Relaxed structures: amorphous SiO2/HfO2 with an oxide layer of 75% V and 25% Ga

Each slab has the added oxide between SiO2 below and HfO2 above. Learned potentials melted, quenched and relaxed it. DFT then relaxed only its middle, for up to 12 steps.

A slab (Ga2Hf24O114Si24V6), relaxed in r2SCAN:
170
Lattice="10.5 0 0 0 10.5 0 0 0 30" pbc="T T F"
O 2.688 8.373 5.402
O 5.634 8.903 5.441
O 8.114 7.74 5.499
O 8.917 5.226 5.734
O 0.233 7.231 5.723
O 9.83 2.774 5.946
O 2.514 5.866 6.072
Si 4.132 8.754 6.104
O 1.936 1.716 6.222
O 7.098 3.295 6.15
Si 9.237 6.753 6.162
Si 1.753 7.309 6.249
Si 7.04 8.724 6.246
O 4.581 2.198 6.411
Si 8.638 3.799 6.447
O 4.945 4.82 6.392
O 7.721 10.191 6.465
O 3.812 10.216 6.711
O 10.269 0.332 6.818
Si 0.407 1.832 6.773
Si 5.612 3.394 6.815
Si 3.354 1.25 6.923
Si 3.883 5.871 6.967
O 4.424 7.41 6.992
Si 8.854 0.055 7.577
O 9.16 6.843 7.785
O 6.888 8.104 7.767
O 1.863 7.658 7.869
O 8.757 3.938 8.074
O 0.353 2.418 8.312
O 8.46 1.379 8.427
O 5.71 3.415 8.42
O 3.043 1.366 8.491
O 3.432 5.638 8.522
Si 8.254 7.881 8.639
O 9.001 9.326 8.622
Si 9.342 2.672 8.905
Si 2.546 6.866 9.147
O 3.286 8.096 9.9
Si 2.971 1.925 9.974
Si 5.607 3.442 9.998
O 1.48 6.03 10.09
O 8.126 7.453 10.206
O 1.778 3.001 10.32
O 4.15 2.908 10.363
O 9.422 2.625 10.528
O 2.979 0.473 10.644
O 6.586 2.366 10.7
O 5.803 4.893 10.681
Si 3.066 9.355 10.893
V 1.561 4.552 11.119
O 1.616 9.201 11.584
Si 8.147 7.46 11.865
O 4.332 9.341 11.888
Si 10.099 2.478 12.036
O 0.637 1.193 12.125
O 0.247 4.042 12.101
O 2.725 4.895 12.185
Si 6.298 2.116 12.291
Si 6.089 5.131 12.284
O 7.366 6.12 12.367
O 7.389 8.782 12.415
O 9.647 7.437 12.507
O 4.805 1.518 12.597
O 7.261 0.895 12.68
Si 1.333 10.346 12.736
O 6.365 3.636 12.926
Si 4.342 0.02 13.037
O 4.808 5.841 12.998
O 9.195 2.372 13.334
O 2.768 0.184 13.466
Si 7.094 9.985 13.472
O 1.518 6.917 13.588
O 0.422 9.475 13.743
V 3.19 6.157 13.771
Si 0.128 7.83 13.773
O 5.535 9.961 13.99
O 3.839 7.551 14.596
O 8.084 9.994 14.712
O 3.05 5.019 14.943
O 0.932 2.789 14.988
Ga 9.759 2.128 15.068
O 9.892 7.737 15.209
O 8.432 3.22 15.863
O 3.759 10.122 15.889
O 4.032 2.442 15.996
Hf 2.129 3.608 16.23
V 3.581 8.363 16.152
Hf 9.005 9.2 16.252
O 9.817 0.774 16.409
O 2.067 8.13 16.587
V 3.578 1.07 16.792
O 0.88 4.899 16.891
O 1.938 1.493 17.049
V 7.257 3.15 17.038
O 7.416 8.453 17.031
O 6.356 1.746 17.096
O 6.274 4.56 17.317
O 4.683 7.822 17.335
Hf 0.342 0.874 18.23
O 9.683 9.581 18.29
O 4.221 0.718 18.373
O 2.675 3.664 18.39
Hf 6.292 8.127 18.612
O 0.075 2.904 18.736
O 7.827 3.041 18.708
O 7.458 6.351 18.711
O 10.196 6.705 18.69
Hf 0.962 4.967 18.828
O 1.708 9.895 18.805
O 2.125 6.755 18.86
O 6.909 10.089 19.014
Ga 0.764 8.241 19.106
V 6.345 4.93 19.15
Hf 6.106 1.431 19.262
O 5.319 3.436 19.522
O 5.112 6.022 19.49
O 4.561 8.601 19.857
O 9.918 0.976 20.102
Hf 3.378 3.019 20.178
Hf 8.879 6.57 20.215
Hf 8.637 9.899 20.194
Hf 3.286 10.191 20.183
Hf 9.17 2.901 20.25
Hf 3.418 6.884 20.268
O 9.97 4.785 20.376
O 4.699 1.225 20.645
O 2.156 1.455 20.602
O 7.355 4.802 20.646
O 7.394 8.158 20.586
O 9.95 8.361 20.556
O 7.532 1.423 20.724
O 2.424 4.841 20.674
O 2.186 8.434 20.793
O 3.348 3.099 22.345
O 8.599 3.091 22.348
O 3.354 6.591 22.345
O 8.603 6.593 22.345
O 3.353 10.089 22.348
O 8.602 10.091 22.347
O 0.823 3.092 22.543
O 6.073 3.092 22.542
O 0.829 6.594 22.537
O 6.078 6.593 22.544
O 0.826 10.092 22.543
O 6.076 10.091 22.539
Hf 1.939 1.343 22.832
Hf 7.19 1.342 22.831
Hf 1.942 4.843 22.829
Hf 7.19 4.842 22.831
Hf 1.945 8.343 22.831
Hf 7.194 8.342 22.832
Hf 4.602 3.092 23.929
Hf 9.853 3.091 23.931
Hf 4.607 6.592 23.931
Hf 9.86 6.592 23.927
Hf 4.61 10.09 23.929
Hf 9.857 10.09 23.931
O 3.313 1.348 24.3
O 8.562 1.343 24.304
O 3.31 4.845 24.306
O 8.563 4.845 24.302
O 3.318 8.341 24.305
O 8.569 8.344 24.305
O 0.503 1.341 24.358
O 5.753 1.34 24.354
O 0.503 4.843 24.352
O 5.752 4.841 24.355
O 0.509 8.341 24.354
O 5.759 8.344 24.357

A slab (Ga2Hf24O114Si24V6), relaxed in r2SCAN:
170
Lattice="10.5 0 0 0 10.5 0 0 0 30" pbc="T T F"
O 8.064 9.692 5.345
O 6.904 7.275 5.586
O 8.141 2.042 5.786
O 1.143 9.414 5.85
O 1.685 6.778 5.856
O 9.667 7.594 5.861
O 4.306 6.373 5.983
Si 8.178 8.204 6.05
O 1.596 1.596 6.164
O 2.412 4.269 6.224
Si 8.206 0.493 6.34
Si 0.683 7.931 6.384
O 10.346 3.455 6.539
Si 2.838 5.842 6.51
Si 5.647 7.048 6.638
Si 0.858 0.258 6.732
Si 1.409 3.101 6.797
O 9.749 0.4 6.854
Si 8.802 3.103 6.863
O 8.108 4.556 7.038
O 6.993 0.261 7.435
O 5.395 8.51 7.368
O 7.948 8.412 7.671
O 6.148 6.028 7.787
O 0.767 7.976 8.014
O 2.857 6.079 8.104
Si 6.639 9.309 8.103
O 8.52 2.298 8.259
O 1.36 10.481 8.255
O 1.627 2.932 8.384
Si 7.375 5.182 8.355
O 8.481 6.085 9.125
Si 0.899 9.18 9.105
O 6.852 3.969 9.289
O 3.817 4.137 9.481
Si 3.546 5.759 9.528
Si 2.743 2.89 9.605
Si 8.058 2.934 9.686
O 6.307 9.185 9.67
O 3.594 1.494 9.863
O 4.636 6.953 9.867
O 10.1 9.636 10.055
O 1.723 8.332 10.243
O 9.256 3.891 10.312
Si 9.115 5.502 10.506
Si 5.203 8.33 10.542
O 7.442 1.832 10.577
O 2.514 5.87 10.753
O 1.82 3.062 10.941
O 10.488 6.276 10.855
O 4.054 9.446 10.873
Si 1.427 6.982 11.11
Si 3.953 0.565 11.198
O 7.95 5.79 11.609
Si 9.572 9.556 11.618
O 6.065 7.819 11.842
O 8.733 8.18 11.862
O 5.283 0.892 11.997
Ga 7.063 0.976 12.065
O 8.648 0.183 12.224
O 2.725 0.973 12.243
Si 7.529 7.202 12.266
Si 2.112 2.469 12.402
O 0.38 9.552 12.616
O 1.675 7.315 12.685
O 8.421 3.465 13.032
O 3.239 3.482 13.094
O 0.8 2.551 13.34
Si 1.042 8.484 13.609
O 5.965 3.869 13.767
O 6.995 1.501 13.932
O 7.38 6.894 13.861
V 7.575 3.01 14.276
V 4.383 4.036 14.267
O 4.349 5.762 14.564
O 10.453 7.795 14.587
O 2.218 9.178 14.569
Si 0.184 3.079 14.735
O 10.179 4.615 14.755
Ga 5.861 6.735 14.765
O 9.339 2.085 15.068
O 4.833 9.688 15.395
O 4.152 3.084 15.65
Hf 10.158 6.3 15.799
O 1.256 2.883 15.909
V 3.306 9.53 15.904
O 7.414 3.988 16.063
O 7.847 10.455 16.229
Si 9.1 0.948 16.274
O 1.529 6.148 16.34
O 6.173 7.494 16.297
O 10.46 0.01 16.394
O 2.919 0.571 16.645
O 3.435 7.926 16.733
Hf 2.774 2.503 17.08
Hf 6.532 9.208 17.125
O 3.6 4.949 17.272
O 9.317 5.224 17.44
O 10 7.838 17.373
V 2.815 6.442 17.46
O 9.005 1.892 17.57
V 7.681 4.308 17.7
V 0.149 9.36 17.721
O 1.734 9.219 18.228
O 6.712 5.641 18.252
O 5.197 10.061 18.312
O 6.495 3.199 18.507
O 7.362 8.317 18.634
O 1.281 2.761 18.667
O 3.841 2.891 18.817
O 1.564 6.34 18.844
O 4.105 6.631 19.028
Hf 4.785 4.669 19.083
O 10.162 10.26 19.13
Hf 9.916 1.904 19.335
O 8.827 3.807 19.385
Hf 10.169 5.47 19.365
Hf 7.025 6.961 20.009
O 8.922 6.618 20.181
Hf 4.861 10.094 20.209
O 3.157 0.821 20.262
Hf 1.602 9.939 20.335
Hf 2.399 2.851 20.38
O 3.304 8.738 20.441
Hf 7.123 2.795 20.455
O 3.34 4.724 20.54
Hf 2.629 6.819 20.535
O 8.512 1.483 20.568
O 6.127 4.81 20.7
O 5.789 1.346 20.836
O 0.787 1.378 20.846
O 0.689 4.566 20.796
O 0.911 8.108 20.852
O 5.87 8.361 20.875
O 1.952 3.032 22.497
O 7.208 3.028 22.505
O 1.956 6.527 22.497
O 7.207 6.522 22.502
O 1.952 10.025 22.496
O 7.201 10.031 22.504
O 4.678 3.028 22.69
O 9.928 3.032 22.701
O 4.68 6.528 22.698
O 9.929 6.531 22.694
O 4.676 10.03 22.699
O 9.922 10.028 22.688
Hf 0.538 1.278 22.977
Hf 5.792 1.28 22.988
Hf 0.543 4.782 22.982
Hf 5.794 4.777 22.985
Hf 0.542 8.281 22.978
Hf 5.79 8.279 22.985
Hf 3.204 3.027 24.081
Hf 8.456 3.029 24.091
Hf 3.204 6.527 24.084
Hf 8.457 6.528 24.086
Hf 3.201 10.028 24.083
Hf 8.456 10.027 24.085
O 1.905 1.278 24.449
O 4.347 1.282 24.509
O 7.158 1.282 24.464
O 9.6 1.274 24.505
O 1.907 4.783 24.459
O 4.349 4.774 24.504
O 7.159 4.778 24.463
O 9.602 4.783 24.51
O 1.909 8.28 24.453
O 4.35 8.277 24.509
O 7.161 8.278 24.455
O 9.603 8.281 24.506

A slab (Ga2Hf24O114Si24V6), relaxed in r2SCAN:
170
Lattice="10.5 0 0 0 10.5 0 0 0 30" pbc="T T F"
O 3.106 8.949 5.341
O 0.48 10.253 5.37
O 5.95 8.423 5.492
O 4.925 0.256 5.821
O 8.492 9.428 5.928
Si 4.584 9.181 6.019
O 8.967 1.576 6.07
Si 1.683 9.349 6.064
Si 9.61 0.079 6.248
O 7.892 6.78 6.167
Si 7.364 8.308 6.336
O 0.907 7.991 6.457
O 6.48 2.259 6.584
O 8.209 4.13 6.76
O 10.202 5.732 6.88
Si 5.309 1.259 7.025
Si 8.014 2.541 6.992
Si 8.597 5.654 7.111
O 3.987 2.076 7.394
O 2.145 10.183 7.376
Si 0.682 6.831 7.535
O 4.511 8.769 7.613
O 10.131 0.107 7.806
O 2.105 6.207 7.907
O 7.072 8.589 7.919
O 5.833 0.377 8.288
Si 1.116 0.447 8.369
O 1.533 2.036 8.354
O 8.243 2.182 8.564
Si 3.064 2.583 8.592
Si 5.747 9.278 8.558
O 3.358 4.165 8.66
O 8.265 6.064 8.661
O 0.012 7.313 8.94
Si 2.675 5.5 9.227
Si 9.074 7.182 9.611
O 0.846 10.331 9.846
O 8.853 8.784 9.929
O 3.566 1.904 9.979
O 1.296 5.057 10.041
O 5.779 8.692 10.055
Si 8.641 2.264 10.152
O 10.007 3.129 10.337
O 3.525 6.322 10.282
Si 9.881 9.927 10.531
O 8.958 0.758 10.66
O 9.2 6.446 11.011
O 7.444 2.923 11.081
Si 0.666 3.99 11.079
Si 3.435 2.523 11.474
O 1.964 3.163 11.587
O 4.814 3.408 11.707
Si 5.684 8.505 11.658
Si 3.33 6.797 11.835
O 2.264 8.014 11.873
O 10.397 9.387 11.959
O 4.85 7.22 12.139
O 4.826 9.781 12.065
Si 6.302 2.93 12.245
O 10.467 4.673 12.383
Si 9.698 6.091 12.493
O 7.052 8.33 12.518
O 3.475 1.375 12.593
O 6.144 1.398 12.772
Si 0.98 8.515 12.769
O 2.925 5.668 12.928
Si 4.793 0.554 13.012
O 0.211 7.143 13.188
O 8.32 6.106 13.325
O 6.655 3.802 13.598
Si 7.48 7.406 13.797
O 1.476 9.393 14.016
O 4.558 0.019 14.508
O 2.471 3.536 14.471
V 2.911 5.036 14.612
O 8.474 8.345 14.721
O 6.332 6.811 14.773
O 3.688 7.751 14.909
Ga 3.02 9.469 14.87
O 5.281 2.299 15.336
V 5.947 3.796 15.255
O 4.55 4.931 15.37
O 1.8 5.759 15.782
O 9.384 5.946 15.865
V 5.065 7.496 15.908
O 5.627 9.019 16.157
V 8.944 7.615 16.253
O 10.333 0.601 16.55
O 3.064 10.406 16.464
Hf 5.181 0.537 16.585
O 6.93 3.855 16.623
O 7.296 0.605 16.657
V 0.315 5.361 16.726
O 0.187 3.732 16.903
O 10.235 8.316 17.02
O 7.604 7.662 17.248
Ga 1.548 0.523 17.277
V 8.845 0.644 17.412
O 4.424 7.116 17.436
O 4.738 1.904 17.883
O 1.897 2.023 18.263
O 8.879 2.097 18.28
O 0.145 6.012 18.251
O 5.356 9.812 18.648
O 8.883 9.904 18.602
O 1.529 9.885 18.72
Hf 7.119 3.403 18.78
O 5.282 4.343 18.855
O 2.024 4.376 18.967
O 8.87 4.368 18.999
Hf 3.59 3.053 19.09
Hf 0.217 3.244 19.051
O 2.056 7.425 19.064
Hf 7.202 8.679 19.111
Hf 3.911 8.162 19.261
Hf 0.195 8.307 19.284
O 5.853 7.269 19.605
O 8.69 7.479 19.677
O 6.556 1.947 19.942
O 3.578 1.575 20.429
O 0.354 1.806 20.358
Hf 1.939 5.797 20.439
Hf 1.732 0.47 20.462
Hf 5.371 0.459 20.457
Hf 5.314 5.535 20.498
Hf 9.103 5.695 20.503
O 3.712 6.791 20.726
O 0.209 4.391 20.831
O 7.167 4.664 20.778
O 0.282 6.878 20.788
O 3.687 9.538 20.781
O 6.907 9.598 20.844
O 3.686 4.267 20.9
O 0.374 9.482 20.898
O 1.915 0.25 22.551
O 5.416 0.249 22.555
O 8.916 0.251 22.554
O 1.917 5.502 22.56
O 5.416 5.497 22.557
O 8.919 5.502 22.557
O 1.919 2.974 22.749
O 5.419 8.221 22.749
O 5.418 2.971 22.751
O 8.919 2.974 22.754
O 1.919 8.223 22.752
O 8.918 8.223 22.751
Hf 0.169 4.089 23.042
Hf 3.669 4.088 23.04
Hf 7.169 4.086 23.039
Hf 0.167 9.337 23.035
Hf 3.67 9.335 23.034
Hf 7.17 9.337 23.038
Hf 1.919 1.499 24.137
Hf 5.418 1.499 24.14
Hf 8.918 1.499 24.14
Hf 5.418 6.75 24.141
Hf 1.917 6.752 24.145
Hf 8.918 6.751 24.142
O 0.168 0.204 24.507
O 3.668 0.203 24.505
O 7.169 0.203 24.512
O 0.167 5.456 24.516
O 3.67 5.454 24.513
O 7.169 5.454 24.51
O 0.171 2.644 24.564
O 3.668 2.645 24.565
O 7.167 2.645 24.566
O 0.168 7.898 24.564
O 3.669 7.896 24.565
O 7.167 7.896 24.565

A slab (Ga2Hf24O114Si24V6), relaxed in r2SCAN:
170
Lattice="10.5 0 0 0 10.5 0 0 0 30" pbc="T T F"
O 5.563 3.87 5.399
O 8.309 4.967 5.413
O 2.836 3.386 5.634
O 0.028 6.51 5.673
O 0.514 9.245 5.789
O 0.252 3.848 5.897
O 1.137 1.319 6.091
Si 7.028 4.199 6.101
Si 9.777 5.136 6.135
O 6.629 0.207 6.294
O 9.182 0.542 6.313
O 7.637 2.713 6.309
Si 4.324 3.213 6.276
O 4.456 1.588 6.404
Si 1.472 2.885 6.37
Si 0.607 7.782 6.503
O 4.326 9.26 6.453
Si 0.201 0.11 6.624
Si 5.103 0.162 6.846
Si 7.81 1.194 6.809
O 2.194 7.564 6.821
O 6.644 5.121 7.396
Si 3.623 8.075 7.392
O 4.559 6.758 7.605
O 4.365 4.037 7.698
O 9.522 5.233 7.723
O 10.154 7.907 7.826
O 1.792 2.909 7.961
Si 5.218 5.362 8.164
O 0.399 10.289 8.245
O 7.838 1.337 8.411
O 5.194 0.178 8.453
O 3.38 8.829 8.817
Si 10.381 8.952 9.059
O 10.138 3.271 9.206
Si 9.156 4.557 9.166
Si 1.221 3.508 9.351
O 1.494 5.128 9.475
O 7.824 3.704 9.65
O 5.679 5.606 9.675
O 8.876 9.296 9.664
Si 7.819 2.07 9.823
O 0.751 7.828 9.95
Si 5.157 0.695 9.986
O 9.588 5.697 10.249
Si 0.641 6.249 10.357
Si 3.759 8.76 10.401
O 6.438 1.533 10.45
O 4.044 1.81 10.502
O 1.547 2.724 10.736
O 5.013 9.758 10.735
O 8.866 1.329 10.829
O 4.01 7.225 10.828
O 0.175 10.062 11.016
Si 9.058 10.223 10.988
O 3.981 4.53 11.124
Si 4.896 5.884 11.06
O 2.63 9.418 11.33
Si 4.149 3.003 11.619
O 1.212 6.169 11.857
Si 1.328 9.878 12.133
Si 1.53 2.415 12.335
O 8.298 9.576 12.252
O 5.837 6.062 12.358
O 5.52 2.929 12.538
O 1.416 0.863 12.759
O 3.033 2.832 12.786
O 0.429 3.28 13.143
O 0.944 8.773 13.217
Hf 1.683 6.971 13.557
O 3.617 7.117 13.675
Si 7.796 9.44 13.789
O 6.546 8.432 13.981
Hf 5.436 6.756 14.172
V 5.373 3.244 14.252
O 7.657 0.439 14.379
Si 0.46 3.931 14.642
O 4.727 4.727 14.604
O 0.894 5.481 14.616
O 9.036 8.77 14.694
O 6.967 3.379 14.854
O 4.572 1.924 15.073
O 9.443 3.778 15.285
O 1.462 3.024 15.519
O 2.041 8.216 15.537
Hf 8.051 1.781 15.768
O 6.677 6.101 16.043
O 4.551 7.653 16.225
V 9.157 8.265 16.346
Hf 8.244 4.913 16.445
O 9.453 6.604 16.381
O 3.709 10.187 16.544
O 6.307 0.912 16.621
O 9.719 1.204 16.559
V 4.666 1.14 16.715
V 3.066 8.377 16.737
O 7.646 8.572 17.065
Ga 1.925 2.784 17.185
O 3.791 2.72 17.309
O 7.676 3.152 17.32
O 10.282 9.098 17.318
Hf 6.158 7.348 17.662
O 2.334 6.919 17.773
Hf 10.263 0.428 18.276
O 2.111 9.303 18.413
O 1.389 1.583 18.48
O 1.818 4.147 18.54
O 8.597 5.167 18.461
O 5.027 5.839 18.536
O 8.208 0.48 18.646
O 4.762 0.775 18.62
O 4.841 8.401 18.813
Hf 3.937 4.16 18.915
Ga 3.757 9.836 19.131
O 5.654 3.231 19.249
V 1.678 7.682 19.158
Hf 7.765 3.324 19.343
O 9.681 2.387 19.549
O 7.006 7.163 19.629
O 0.085 7.294 19.652
Hf 1.046 3.124 20.088
Hf 8.787 6.2 20.184
V 8.297 0.451 20.34
O 3.24 2.719 20.299
Hf 4.904 6.829 20.348
O 2.892 7.581 20.317
Hf 4.959 1.659 20.435
O 9.991 10.311 20.371
O 7.129 1.87 20.636
O 10.419 4.692 20.697
O 7.379 4.784 20.719
O 3.788 5.192 20.659
O 7.136 9.819 20.741
O 3.73 10.417 20.793
O 1.746 0.927 22.347
O 5.251 0.924 22.346
O 8.749 0.928 22.347
O 1.755 6.177 22.36
O 5.254 6.176 22.36
O 8.757 6.181 22.366
O 5.253 3.649 22.549
O 1.755 8.897 22.544
O 5.253 8.895 22.544
O 1.75 3.65 22.551
O 8.753 3.654 22.555
O 8.754 8.9 22.552
Hf 0.003 4.768 22.848
Hf 3.503 4.765 22.84
Hf 7.002 4.768 22.845
Hf 0.005 10.015 22.828
Hf 3.504 10.014 22.826
Hf 7.002 10.013 22.83
Hf 1.749 2.175 23.935
Hf 5.251 2.175 23.933
Hf 8.75 2.175 23.936
Hf 1.756 7.431 23.942
Hf 5.254 7.429 23.943
Hf 8.756 7.432 23.948
O 3.501 0.882 24.298
O 6.999 0.881 24.303
O 10.498 0.88 24.303
O 0.011 6.135 24.323
O 3.506 6.134 24.315
O 7.004 6.134 24.32
O 0.001 3.322 24.369
O 3.501 3.323 24.364
O 6.999 3.322 24.367
O 0.008 8.578 24.362
O 3.504 8.579 24.363
O 7.002 8.577 24.364

A slab (Ga2Hf24O114Si24V6), relaxed in r2SCAN:
170
Lattice="10.5 0 0 0 10.5 0 0 0 30" pbc="T T F"
O 8.124 0.929 5.431
O 9.106 3.44 5.631
O 7.974 6.078 5.574
O 7.489 8.835 5.648
O 5.513 0.102 5.744
O 0.269 1.223 5.702
Si 9.298 1.867 6.069
Si 7.098 10.354 6.092
O 2.879 0.58 6.243
O 4.642 2.486 6.335
Si 7.268 7.373 6.328
Si 8.251 4.642 6.353
O 5.643 7.14 6.368
O 1.047 9.253 6.507
Si 1.318 0.357 6.623
Si 4.408 0.924 6.627
O 6.774 4.021 6.553
O 4.247 4.987 6.59
O 2.831 7.26 6.687
Si 5.257 3.793 7.022
Si 4.265 6.544 7.01
Si 1.547 7.996 7.413
O 7.22 0.104 7.704
O 9.171 1.807 7.689
O 9.016 5.047 7.742
O 0.276 7.023 7.696
O 8.074 7.434 7.761
O 4.71 0.629 8.217
O 1.049 0.831 8.16
Si 9.333 6.546 8.316
O 5.75 8.758 8.521
O 5.366 3.629 8.634
O 4.401 6.579 8.632
Si 10.263 1.562 8.841
O 2.059 8.61 8.821
Si 6.03 10.327 8.758
O 2.837 3.448 9.194
O 0.262 3.015 9.405
Si 5.477 7.441 9.451
Si 4.344 3.417 9.864
O 9.317 6.556 9.915
O 9.575 0.747 10.036
O 6.564 6.286 9.967
Si 1.501 3.773 10.082
O 1.446 5.4 10.182
O 6.207 0.19 10.313
Si 2.359 9.123 10.329
O 3.745 9.929 10.464
O 4.445 2.054 10.743
O 4.641 4.623 10.921
O 1.311 10.219 10.887
O 4.805 7.454 10.956
O 9.611 8.851 11.002
Si 4.783 0.51 11.09
Si 5.502 5.958 11.231
O 2.248 7.792 11.242
Si 10.235 10.307 11.17
Si 9.399 7.295 11.348
Si 1.629 6.346 11.502
O 1.533 3.275 11.663
O 0.15 6.606 12.12
O 8.137 7.27 12.314
O 9.976 0.422 12.636
O 2.55 5.477 12.573
O 4.907 0.25 12.665
O 6.019 5.941 12.742
Si 1.945 3.981 13.059
Si 6.928 7.146 13.372
O 6.098 8.529 13.502
O 7.28 0.365 13.664
Si 5.838 10.095 13.829
V 8.924 0.794 14.001
O 2.655 2.833 13.986
O 0.974 4.658 14.19
O 9.007 2.56 14.315
O 5.122 3.46 14.465
O 7.461 6.693 14.795
V 2.005 5.928 15.067
O 3.711 6.285 15.075
O 1 7.287 15.114
O 9.433 0.025 15.274
O 5.251 10.39 15.278
V 2.195 2.25 15.632
O 7.567 4.116 15.653
V 5.842 3.828 15.824
O 2.52 0.615 15.875
O 0.548 2.611 15.861
V 9.349 3.361 15.852
O 3.319 8.404 16.334
O 9.58 5.059 16.409
Ga 3.966 10.127 16.493
O 1.834 5.442 16.647
O 5.567 5.411 16.637
Hf 7.635 6.113 16.623
V 4.375 7.117 16.644
Ga 0.17 6.636 16.697
O 5.85 7.96 16.707
O 9.062 7.589 16.846
O 2.902 2.997 16.947
O 5.648 2.635 17.059
O 8.898 2.479 17.179
O 4.421 10.024 18.323
O 4.215 7.107 18.42
O 0.326 6.786 18.505
O 7.547 4.546 18.623
O 7.338 7.038 18.591
O 0.178 9.567 18.568
O 7.565 9.586 18.739
O 3.994 4.564 18.802
Hf 9.264 8.225 18.81
Hf 5.718 3.384 18.939
O 0.49 3.951 18.919
Hf 5.828 8.445 18.904
Hf 2.439 3.233 19.003
Hf 9.082 3.163 19.154
O 1.987 1.329 19.453
O 7.173 2.117 19.582
O 4.294 2.191 19.736
O 9.537 1.459 20.045
Hf 3.836 0.312 20.143
Hf 0.562 0.059 20.159
Hf 0.557 5.729 20.222
Hf 7.699 0.34 20.281
Hf 7.458 5.852 20.307
Hf 3.939 5.956 20.287
O 2.204 6.804 20.437
O 9.243 6.888 20.413
O 5.708 7.126 20.501
O 5.722 9.882 20.598
O 2.283 4.296 20.744
O 5.822 4.502 20.718
O 9.13 4.381 20.755
O 9.245 9.532 20.763
O 2.31 9.656 20.77
O 0.502 0.313 22.391
O 4.002 0.32 22.387
O 7.502 0.32 22.389
O 0.506 5.563 22.394
O 4.003 5.572 22.392
O 7.502 5.573 22.395
O 0.504 3.037 22.585
O 4.003 3.045 22.588
O 7.506 3.046 22.582
O 0.503 8.287 22.576
O 4.004 8.294 22.589
O 7.502 8.294 22.588
Hf 2.253 4.159 22.877
Hf 5.754 4.163 22.873
Hf 9.256 4.161 22.876
Hf 2.252 9.407 22.869
Hf 5.752 9.411 22.875
Hf 9.254 9.409 22.87
Hf 0.502 1.57 23.976
Hf 4.002 1.572 23.973
Hf 7.503 1.576 23.972
Hf 0.503 6.824 23.974
Hf 4.002 6.822 23.978
Hf 7.502 6.826 23.979
O 2.251 0.277 24.341
O 5.75 0.282 24.344
O 9.252 0.28 24.343
O 2.256 5.53 24.348
O 5.751 5.532 24.347
O 9.253 5.532 24.347
O 2.251 2.719 24.405
O 5.755 2.723 24.397
O 9.253 2.722 24.402
O 2.248 7.972 24.4
O 5.753 7.974 24.406
O 9.256 7.974 24.398
